Relaxed structures: I4/mcm TiSb2(101) on Pna21 MgGeN2(010)

4 cells of TiSb2(101) on 4 of MgGeN2(010), with [1-1-1] along [100]; the film is strained by −0.3% and −3.6% in the plane and +2.1% along its normal. The learned potential PET-MAD placed the film on the substrate, for up to three pairs of terminations. DFT then relaxed up to 6 Å on each side of the interface, with the rest of the substrate held and the rest of the film rigid, and the same atoms of each slab alone.

The interface (48 Ge, 48 Mg, 96 N, 48 Sb and 24 Ti atoms), relaxed in r2SCAN+rVV10:
264
Lattice="0 5.4905 0 -20.6471 0 0 0 0 46.08" pbc="T T F"
N -17.565 2.248 6.827
N -12.403 2.248 6.827
N -7.242 2.248 6.827
N -2.08 2.248 6.827
Mg -15.564 2.253 6.986
Mg -10.402 2.253 6.986
Mg -5.24 2.253 6.986
Mg -0.079 2.253 6.986
N -19.939 0.36 7.102
N -14.778 0.36 7.102
N -9.616 0.36 7.102
N -4.454 0.36 7.102
Ge -18.187 0.684 7.263
Ge -13.025 0.684 7.263
Ge -7.863 0.684 7.263
Ge -2.702 0.684 7.263
N -17.362 5.142 8.506
N -12.2 5.142 8.506
N -7.038 5.142 8.506
N -1.877 5.142 8.506
Mg -18.077 3.246 8.555
Mg -12.915 3.246 8.555
Mg -7.753 3.246 8.555
Mg -2.591 3.246 8.555
Ge -15.506 5.087 8.612
Ge -10.344 5.087 8.612
Ge -5.182 5.087 8.612
Ge -0.021 5.087 8.612
N -20.172 3.3 8.721
N -15.01 3.3 8.721
N -9.848 3.3 8.721
N -4.686 3.3 8.721
N -20.16 0.559 10.138
N -14.998 0.559 10.138
N -9.836 0.559 10.138
N -4.675 0.559 10.138
Ge -15.532 2.349 10.25
Ge -10.37 2.349 10.25
Ge -5.209 2.349 10.25
Ge -0.047 2.349 10.25
Mg -18.061 0.473 10.308
Mg -12.899 0.473 10.308
Mg -7.737 0.473 10.308
Mg -2.575 0.473 10.308
N -17.387 2.425 10.37
N -12.226 2.425 10.37
N -7.064 2.425 10.37
N -1.902 2.425 10.37
N -19.966 3.075 11.787
N -14.804 3.075 11.787
N -9.642 3.075 11.787
N -4.48 3.075 11.787
Ge -18.107 3.15 11.91
Ge -12.945 3.15 11.91
Ge -7.783 3.15 11.91
Ge -2.621 3.15 11.91
Mg -15.486 5.024 11.892
Mg -10.324 5.024 11.892
Mg -5.162 5.024 11.892
Mg 0 5.024 11.892
N -17.578 4.941 12.025
N -12.416 4.941 12.025
N -7.254 4.941 12.025
N -2.093 4.941 12.025
N -17.578 2.195 13.431
N -12.416 2.195 13.431
N -7.254 2.195 13.431
N -2.093 2.195 13.431
Ge -18.107 0.405 13.546
Ge -12.945 0.405 13.546
Ge -7.783 0.405 13.546
Ge -2.621 0.405 13.546
Mg -15.486 2.278 13.564
Mg -10.324 2.278 13.564
Mg -5.162 2.278 13.564
Mg 0 2.278 13.564
N -19.966 0.33 13.669
N -14.804 0.33 13.669
N -9.642 0.33 13.669
N -4.48 0.33 13.669
N -17.385 5.161 15.083
N -12.223 5.161 15.083
N -7.061 5.161 15.083
N -1.9 5.161 15.083
Mg -18.067 3.212 15.189
Mg -12.905 3.212 15.189
Mg -7.743 3.212 15.189
Mg -2.581 3.212 15.189
Ge -15.526 5.086 15.206
Ge -10.364 5.086 15.206
Ge -5.202 5.086 15.206
Ge -0.04 5.086 15.206
N -20.159 3.295 15.322
N -14.997 3.295 15.322
N -9.835 3.295 15.322
N -4.673 3.295 15.322
N -20.159 0.55 16.727
N -14.997 0.55 16.727
N -9.835 0.55 16.727
N -4.673 0.55 16.727
Ge -15.526 2.34 16.843
Ge -10.364 2.34 16.843
Ge -5.202 2.34 16.843
Ge -0.04 2.34 16.843
Mg -18.067 0.467 16.861
Mg -12.905 0.467 16.861
Mg -7.743 0.467 16.861
Mg -2.581 0.467 16.861
N -17.385 2.415 16.966
N -12.223 2.415 16.966
N -7.061 2.415 16.966
N -1.9 2.415 16.966
N -19.966 3.075 18.38
N -14.804 3.075 18.38
N -9.642 3.075 18.38
N -4.48 3.075 18.38
Ge -18.107 3.15 18.503
Ge -12.945 3.15 18.503
Ge -7.783 3.15 18.503
Ge -2.621 3.15 18.503
Mg -15.486 5.024 18.485
Mg -10.324 5.024 18.485
Mg -5.162 5.024 18.485
Mg 0 5.024 18.485
N -17.578 4.941 18.618
N -12.416 4.941 18.618
N -7.254 4.941 18.618
N -2.093 4.941 18.618
N -17.578 2.195 20.024
N -12.416 2.195 20.024
N -7.254 2.195 20.024
N -2.093 2.195 20.024
Ge -18.107 0.405 20.14
Ge -12.945 0.405 20.14
Ge -7.783 0.405 20.14
Ge -2.621 0.405 20.14
Mg -15.486 2.278 20.157
Mg -10.324 2.278 20.157
Mg -5.162 2.278 20.157
Mg 0 2.278 20.157
N -19.967 0.325 20.267
N -14.796 0.333 20.253
N -9.635 0.342 20.265
N -4.481 0.329 20.282
N -1.909 5.141 21.674
N -17.377 5.151 21.662
N -12.205 5.202 21.685
N -7.061 5.185 21.699
Mg -18.071 3.204 21.807
Mg -7.733 3.226 21.78
Mg -2.587 3.189 21.773
Mg -12.902 3.261 21.754
Ge -15.522 5.094 21.783
Ge -10.349 5.112 21.805
Ge -5.203 5.079 21.816
Ge -0.046 5.059 21.791
N -20.177 3.273 21.889
N -14.986 3.312 21.9
N -9.819 3.327 21.887
N -4.692 3.282 21.907
N -20.178 0.518 23.314
N -14.944 0.579 23.276
N -9.835 0.599 23.335
Mg -18.085 0.463 23.425
N -4.689 0.533 23.367
Mg -12.879 0.593 23.427
Ge -5.202 2.337 23.444
Ge -0.011 2.318 23.436
Ge -15.52 2.35 23.415
Ge -10.32 2.408 23.435
Mg -2.569 0.407 23.481
Mg -7.745 0.495 23.497
N -1.893 2.342 23.539
N -12.174 2.525 23.54
N -17.353 2.369 23.556
N -7.059 2.441 23.592
N -19.917 3.063 24.893
N -14.74 3.148 24.913
N -4.48 3.12 24.917
N -9.637 3.2 24.929
Ge -2.675 3.08 25.012
Ge -12.907 3.33 25.015
Mg -15.492 5.04 24.967
Ge -7.832 3.205 25.094
N -17.558 4.875 25.066
Mg -20.529 4.97 25.065
Mg -5.16 5.028 25.139
Mg -10.282 5.127 25.123
Ge -18.077 3.015 25.183
N -12.445 5.187 25.242
N -2.061 4.848 25.259
N -7.319 5.031 25.333
Ti -12.687 0.294 27.008
Sb -15.216 1.806 27.095
Ti -2.014 4.758 27.114
Sb -17.613 5.343 27.075
Sb -1.786 1.892 27.233
Ti -7.382 5.074 27.218
Sb -6.654 2.257 27.351
Sb -12.412 3.01 27.605
Ti -17.765 2.516 27.823
Sb -9.982 0.738 27.947
Sb -20.169 4.053 28.127
Sb -4.662 5.094 28.162
Sb -9.194 3.492 29.163
Sb -14.296 5.164 29.371
Sb -19.462 0.922 29.582
Sb -4.077 2.107 29.587
Ti -6.425 3.606 29.91
Ti -11.571 4.885 29.95
Ti -16.64 0.887 30.009
Ti -1.242 2.336 29.956
Sb -1.943 5.049 30.346
Sb -7.124 0.881 30.41
Sb -17.347 3.657 30.403
Sb -12.162 2.151 30.602
Sb -14.79 2.247 31.698
Sb -19.931 3.627 31.744
Sb -4.483 4.999 31.736
Sb -9.621 0.825 31.769
Ti -0.075 0.868 32.223
Ti -5.263 2.227 32.24
Ti -10.373 3.588 32.247
Ti -15.54 4.992 32.216
Sb -17.949 0.927 32.657
Sb -2.464 2.299 32.657
Sb -7.626 3.672 32.657
Sb -12.788 5.045 32.657
Sb -6.949 0.648 33.973
Sb -12.11 2.021 33.973
Sb -17.272 3.394 33.973
Sb -1.787 4.766 33.973
Ti -4.178 0.702 34.423
Ti -9.339 2.074 34.423
Ti -14.501 3.447 34.423
Ti -19.663 4.819 34.423
Sb -15.263 0.69 34.881
Sb -20.425 2.062 34.881
Sb -4.94 3.435 34.881
Sb -10.102 4.808 34.881
Sb -17.798 0.633 36.191
Sb -2.313 2.006 36.191
Sb -7.475 3.379 36.191
Sb -12.636 4.751 36.191
Ti -8.179 0.63 36.609
Ti -13.341 2.003 36.609
Ti -18.503 3.376 36.609
Ti -3.017 4.748 36.609
Sb -5.379 0.728 37.242
Sb -10.541 2.1 37.242
Sb -15.703 3.473 37.242
Sb -0.217 4.846 37.242
Sb -15.115 0.592 38.575
Sb -20.277 1.965 38.575
Sb -4.791 3.337 38.575
Sb -9.953 4.71 38.575
Ti -12.425 0.479 38.762
Ti -17.586 1.851 38.762
Ti -2.101 3.224 38.762
Ti -7.263 4.597 38.762
Sb -2.527 0.376 39.324
Sb -7.689 1.749 39.324
Sb -12.851 3.122 39.324
Sb -18.012 4.494 39.324

The strained slab of I4/mcm TiSb2(101) alone (48 Sb and 24 Ti atoms), relaxed in r2SCAN+rVV10:
72
Lattice="0 5.4905 0 -20.6471 0 0 0 0 25.6" pbc="T T F"
Sb -1.677 1.258 6.764
Sb -6.84 2.63 6.765
Sb -12.002 4.005 6.763
Sb -17.163 5.375 6.764
Ti -12.474 1.131 7.352
Ti -17.637 2.502 7.353
Ti -2.151 3.875 7.352
Ti -7.313 5.247 7.353
Sb -9.783 1.023 7.591
Sb -14.945 2.396 7.591
Sb -20.107 3.769 7.591
Sb -4.622 5.141 7.591
Sb -19.502 0.88 8.834
Sb -4.017 2.253 8.834
Sb -9.179 3.625 8.834
Sb -14.341 4.998 8.833
Ti -16.718 0.951 9.509
Ti -1.232 2.323 9.509
Ti -6.394 3.696 9.509
Ti -11.556 5.068 9.509
Sb -7.101 0.956 9.931
Sb -12.263 2.329 9.93
Sb -17.424 3.702 9.93
Sb -1.939 5.074 9.93
Sb -9.634 0.891 11.25
Sb -14.796 2.264 11.25
Sb -19.958 3.637 11.25
Sb -4.473 5.009 11.25
Ti -0.063 0.885 11.702
Ti -5.225 2.258 11.702
Ti -10.386 3.63 11.702
Ti -15.548 5.003 11.702
Sb -17.944 0.969 12.147
Sb -2.459 2.342 12.147
Sb -7.62 3.715 12.147
Sb -12.782 5.087 12.147
Sb -6.943 0.691 13.462
Sb -12.105 2.064 13.462
Sb -17.267 3.436 13.462
Sb -1.781 4.809 13.462
Ti -4.172 0.744 13.913
Ti -9.334 2.117 13.913
Ti -14.496 3.49 13.913
Ti -19.657 4.862 13.913
Sb -15.258 0.733 14.371
Sb -20.42 2.105 14.371
Sb -4.934 3.478 14.371
Sb -10.096 4.851 14.371
Sb -17.793 0.676 15.681
Sb -2.308 2.049 15.681
Sb -7.469 3.421 15.681
Sb -12.631 4.794 15.681
Ti -8.174 0.673 16.098
Ti -13.335 2.046 16.098
Ti -18.497 3.419 16.098
Ti -3.012 4.791 16.098
Sb -5.373 0.77 16.732
Sb -10.535 2.143 16.732
Sb -15.697 3.516 16.732
Sb -0.212 4.888 16.732
Sb -15.109 0.635 18.065
Sb -20.271 2.008 18.065
Sb -4.786 3.38 18.065
Sb -9.948 4.753 18.065
Ti -12.419 0.521 18.252
Ti -17.581 1.894 18.252
Ti -2.096 3.267 18.252
Ti -7.257 4.639 18.252
Sb -2.522 0.419 18.814
Sb -7.684 1.792 18.814
Sb -12.845 3.164 18.814
Sb -18.007 4.537 18.814

The interface (48 Ge, 48 Mg, 96 N, 48 Sb and 24 Ti atoms), relaxed in r2SCAN+rVV10:
264
Lattice="0 5.4905 0 -20.6471 0 0 0 0 46.08" pbc="T T F"
N -19.984 3.072 6.862
N -14.822 3.072 6.862
N -9.661 3.072 6.862
N -4.499 3.072 6.862
Mg -15.546 4.936 7.012
Mg -10.384 4.936 7.012
Mg -5.223 4.936 7.012
Mg -0.061 4.936 7.012
N -17.554 4.948 7.146
N -12.392 4.948 7.146
N -7.23 4.948 7.146
N -2.068 4.948 7.146
Ge -18.319 3.316 7.279
Ge -13.158 3.316 7.279
Ge -7.996 3.316 7.279
Ge -2.834 3.316 7.279
N -17.562 2.194 8.516
N -12.4 2.194 8.516
N -7.238 2.194 8.516
N -2.076 2.194 8.516
Ge -18.115 0.418 8.631
Ge -12.953 0.418 8.631
Ge -7.791 0.418 8.631
Ge -2.629 0.418 8.631
Mg -15.5 2.266 8.611
Mg -10.339 2.266 8.611
Mg -5.177 2.266 8.611
Mg -0.015 2.266 8.611
N -19.966 0.328 8.75
N -14.804 0.328 8.75
N -9.643 0.328 8.75
N -4.481 0.328 8.75
N -17.386 5.176 10.17
N -12.224 5.176 10.17
N -7.062 5.176 10.17
N -1.9 5.176 10.17
Mg -18.066 3.223 10.311
Mg -12.904 3.223 10.311
Mg -7.742 3.223 10.311
Mg -2.58 3.223 10.311
Ge -15.528 5.089 10.296
Ge -10.366 5.089 10.296
Ge -5.204 5.089 10.296
Ge -0.043 5.089 10.296
N -20.169 3.295 10.406
N -15.007 3.295 10.406
N -9.845 3.295 10.406
N -4.683 3.295 10.406
N -20.159 0.55 11.815
N -14.997 0.55 11.815
N -9.835 0.55 11.815
N -4.673 0.55 11.815
Mg -18.067 0.467 11.948
Mg -12.905 0.467 11.948
Mg -7.743 0.467 11.948
Mg -2.581 0.467 11.948
Ge -15.526 2.34 11.931
Ge -10.364 2.34 11.931
Ge -5.202 2.34 11.931
Ge -0.04 2.34 11.931
N -17.385 2.415 12.053
N -12.223 2.415 12.053
N -7.061 2.415 12.053
N -1.9 2.415 12.053
N -19.966 3.075 13.467
N -14.804 3.075 13.467
N -9.642 3.075 13.467
N -4.48 3.075 13.467
Ge -18.107 3.15 13.59
Ge -12.945 3.15 13.59
Ge -7.783 3.15 13.59
Ge -2.621 3.15 13.59
Mg -15.486 5.024 13.573
Mg -10.324 5.024 13.573
Mg -5.162 5.024 13.573
Mg 0 5.024 13.573
N -17.578 4.941 13.706
N -12.416 4.941 13.706
N -7.254 4.941 13.706
N -2.093 4.941 13.706
N -17.578 2.195 15.112
N -12.416 2.195 15.112
N -7.254 2.195 15.112
N -2.093 2.195 15.112
Ge -18.107 0.405 15.227
Ge -12.945 0.405 15.227
Ge -7.783 0.405 15.227
Ge -2.621 0.405 15.227
Mg -15.486 2.278 15.245
Mg -10.324 2.278 15.245
Mg -5.162 2.278 15.245
Mg 0 2.278 15.245
N -19.966 0.33 15.35
N -14.804 0.33 15.35
N -9.642 0.33 15.35
N -4.48 0.33 15.35
N -17.385 5.161 16.764
N -12.223 5.161 16.764
N -7.061 5.161 16.764
N -1.9 5.161 16.764
Mg -18.067 3.212 16.869
Mg -12.905 3.212 16.869
Mg -7.743 3.212 16.869
Mg -2.581 3.212 16.869
Ge -15.526 5.086 16.887
Ge -10.364 5.086 16.887
Ge -5.202 5.086 16.887
Ge -0.04 5.086 16.887
N -20.159 3.295 17.002
N -14.997 3.295 17.002
N -9.835 3.295 17.002
N -4.673 3.295 17.002
N -20.159 0.55 18.408
N -14.997 0.55 18.408
N -9.835 0.55 18.408
N -4.673 0.55 18.408
Mg -18.067 0.467 18.541
Mg -12.905 0.467 18.541
Mg -7.743 0.467 18.541
Mg -2.581 0.467 18.541
Ge -15.526 2.34 18.524
Ge -10.364 2.34 18.524
Ge -5.202 2.34 18.524
Ge -0.04 2.34 18.524
N -17.385 2.415 18.646
N -12.223 2.415 18.646
N -7.061 2.415 18.646
N -1.9 2.415 18.646
N -19.966 3.075 20.061
N -14.804 3.075 20.061
N -9.642 3.075 20.061
N -4.48 3.075 20.061
Ge -18.107 3.15 20.183
Ge -12.945 3.15 20.183
Ge -7.783 3.15 20.183
Ge -2.621 3.15 20.183
Mg -15.486 5.024 20.166
Mg -10.324 5.024 20.166
Mg -5.162 5.024 20.166
Mg 0 5.024 20.166
N -17.582 4.942 20.309
N -12.421 4.934 20.294
N -7.249 4.937 20.297
N -2.089 4.945 20.31
N -17.582 2.202 21.72
N -12.435 2.178 21.702
N -7.242 2.194 21.703
N -2.096 2.222 21.725
Ge -18.113 0.407 21.83
Ge -12.958 0.385 21.814
Ge -7.793 0.409 21.806
Ge -2.615 0.424 21.826
Mg -10.34 2.278 21.821
Mg -5.152 2.288 21.835
N -19.972 0.345 21.936
N -14.815 0.306 21.944
N -9.644 0.345 21.886
N -4.471 0.337 21.913
Mg -20.635 2.307 21.864
Mg -15.479 2.267 21.853
N -12.223 5.116 23.33
N -7.056 5.154 23.34
Mg -7.763 3.214 23.447
Ge -10.36 5.129 23.445
N -17.392 5.163 23.378
N -1.897 5.212 23.389
Mg -18.044 3.215 23.509
Mg -12.882 3.166 23.483
N -9.834 3.345 23.535
Mg -2.58 3.267 23.489
Ge -15.535 5.073 23.496
Ge -5.205 5.137 23.463
Ge -0.031 5.155 23.512
N -20.134 3.367 23.643
N -4.684 3.351 23.619
N -14.986 3.281 23.65
N -9.751 0.617 24.844
N -4.632 0.644 24.896
N -14.994 0.509 24.988
N -20.115 0.631 24.972
Ge -5.299 2.322 25.033
Mg -12.983 0.385 25.063
Mg -7.796 0.42 25.091
Mg -18.105 0.483 25.149
Mg -2.624 0.584 25.122
Ge -10.224 2.383 25.075
Ge -15.466 2.286 25.162
N -12.22 2.279 25.227
Ge -20.609 2.383 25.151
N -7.157 2.407 25.279
N -17.372 2.453 25.328
N -1.861 2.545 25.29
Ti -11.829 2.339 26.989
Ti -1.79 2.957 27.093
Ti -17.153 2.57 27.176
Ti -7.155 2.703 27.167
Sb -4.44 3.428 27.347
Sb -11.719 5.009 27.397
Sb -16.548 5.355 27.511
Sb -6.392 5.435 27.59
Sb -19.795 3.532 27.682
Sb -1.51 0.308 27.834
Sb -14.409 2.661 28.088
Sb -9.361 1.297 28.216
Sb -18.718 1.098 29.292
Sb -8.516 3.777 29.601
Sb -3.207 2.211 29.739
Sb -13.746 5.082 29.678
Ti -5.722 3.894 29.909
Ti -16.03 1.139 30.002
Ti -0.494 2.277 30.022
Ti -10.889 5.229 30.028
Sb -11.621 2.481 30.444
Sb -6.394 1.139 30.563
Sb -16.712 3.844 30.565
Sb -1.145 5.014 30.653
Sb -8.966 1.07 31.845
Sb -14.124 2.437 31.837
Sb -19.253 3.744 31.803
Sb -3.822 5.163 31.751
Ti -20.03 1.009 32.324
Ti -4.573 2.425 32.345
Ti -9.732 3.771 32.31
Ti -14.904 5.168 32.369
Sb -17.279 1.112 32.738
Sb -1.794 2.485 32.738
Sb -6.955 3.858 32.738
Sb -12.117 5.23 32.738
Sb -6.278 0.834 34.054
Sb -11.44 2.207 34.054
Sb -16.602 3.579 34.054
Sb -1.116 4.952 34.054
Ti -3.507 0.887 34.504
Ti -8.669 2.26 34.504
Ti -13.831 3.632 34.504
Ti -18.992 5.005 34.504
Sb -14.593 0.875 34.962
Sb -19.755 2.248 34.962
Sb -4.269 3.621 34.962
Sb -9.431 4.993 34.962
Sb -17.128 0.819 36.272
Sb -1.642 2.192 36.272
Sb -6.804 3.564 36.272
Sb -11.966 4.937 36.272
Ti -7.509 0.816 36.69
Ti -12.67 2.189 36.69
Ti -17.832 3.561 36.69
Ti -2.347 4.934 36.69
Sb -4.708 0.913 37.323
Sb -9.87 2.286 37.323
Sb -15.032 3.658 37.323
Sb -20.194 5.031 37.323
Sb -14.444 0.778 38.656
Sb -19.606 2.15 38.656
Sb -4.121 3.523 38.656
Sb -9.283 4.896 38.656
Ti -11.754 0.664 38.843
Ti -16.916 2.037 38.843
Ti -1.431 3.41 38.843
Ti -6.592 4.782 38.843
Sb -1.857 0.562 39.405
Sb -7.018 1.934 39.405
Sb -12.18 3.307 39.405
Sb -17.342 4.68 39.405
